Relaxed point defects in Hf3GeN (Cmcm)

Each is one defect in a periodic cell, named by the atoms that it adds and removes. Nearby atoms may have rearranged, and its site needn't be the most stable one. Unless it was free, the lattice is the bulk crystal's, which may come from another functional.

One interstitial Ni atom (Ge16Hf48N16Ni), relaxed in PBEsol with the lattice free:
81
Lattice="-6.8467 -0.027 -8.4903 6.8467 11.0171 0.0349 13.6934 21.9803 -16.9109" pbc="T T T"
Hf 12.015 28.137 -23.291
Ge 8.565 24.683 -23.224
Hf 10.491 26.121 -21.733
Hf 15.411 31.465 -21.585
N 12.054 27.522 -21.141
Hf 8.565 23.092 -20.699
Hf 13.715 28.914 -20.685
Ge 8.565 19.239 -19.033
Hf 6.83 21.301 -19.028
Hf 10.3 21.301 -19.028
Ge 10.285 24.797 -19.029
Ge 13.699 24.768 -19.043
Hf 12.009 26.888 -19.012
Hf 6.858 17.895 -17.371
Hf 8.565 23.391 -17.361
Hf 11.981 23.402 -17.381
Hf 17.118 28.912 -17.337
N 5.142 16.472 -16.926
N 6.851 21.963 -16.934
N 10.278 21.963 -16.934
N 15.411 27.476 -16.881
Hf 3.419 15.048 -16.496
Hf 8.565 20.533 -16.489
Hf 11.988 20.541 -16.486
Hf 13.694 26.037 -16.444
Ge 1.718 13.662 -14.829
Hf 5.115 17.147 -14.835
Hf 8.565 17.091 -14.808
Ge 6.862 19.201 -14.81
Ge 10.268 19.201 -14.81
Hf 10.257 22.561 -14.81
Hf 13.705 22.57 -14.811
Ge 11.941 24.634 -14.82
Hf 6.638 15.131 -13.278
Hf 3.397 15.058 -13.159
Hf 8.565 20.548 -13.117
Hf 11.969 20.539 -13.127
N 0.008 10.967 -12.705
N 5.076 16.532 -12.686
N 8.565 16.501 -12.672
N 13.641 21.932 -12.684
N 10.274 21.984 -12.67
Hf 1.718 12.396 -12.256
Hf 5.121 12.391 -12.263
Hf 6.84 17.934 -12.249
Hf 10.289 17.934 -12.249
Ni 15.411 25.387 -12.111
Ge -1.699 8.244 -10.592
Ge 1.718 8.24 -10.587
Hf 0.011 10.35 -10.584
Hf 3.425 10.35 -10.584
Ge 3.43 13.778 -10.588
Ge 6.844 13.807 -10.574
Hf 5.12 15.898 -10.557
Ge 11.981 19.261 -10.558
Hf 8.565 16.071 -10.468
Hf -0.019 6.95 -8.894
Hf 1.718 12.414 -8.913
Hf 5.148 12.412 -8.926
Hf 10.301 17.967 -8.859
N -1.706 5.481 -8.471
N -0.001 10.984 -8.475
N 3.436 10.984 -8.475
N 8.565 16.539 -8.375
Hf -3.412 4.03 -8.023
Hf 1.718 9.556 -8.03
Hf 5.142 9.551 -8.031
Hf 6.863 15.075 -8.006
Ge 0.007 8.232 -6.35
Ge 3.429 8.232 -6.35
Hf 3.424 11.58 -6.355
Hf 6.873 11.571 -6.354
Ge 5.189 13.644 -6.364
Hf 1.718 6.139 -6.343
Hf 0.039 4.068 -4.703
Hf 5.161 9.549 -4.671
N 1.718 5.497 -4.217
N 3.489 10.942 -4.228
Hf -1.685 1.401 -3.807
Hf 3.414 6.934 -3.774
Hf 1.718 4.88 -2.088
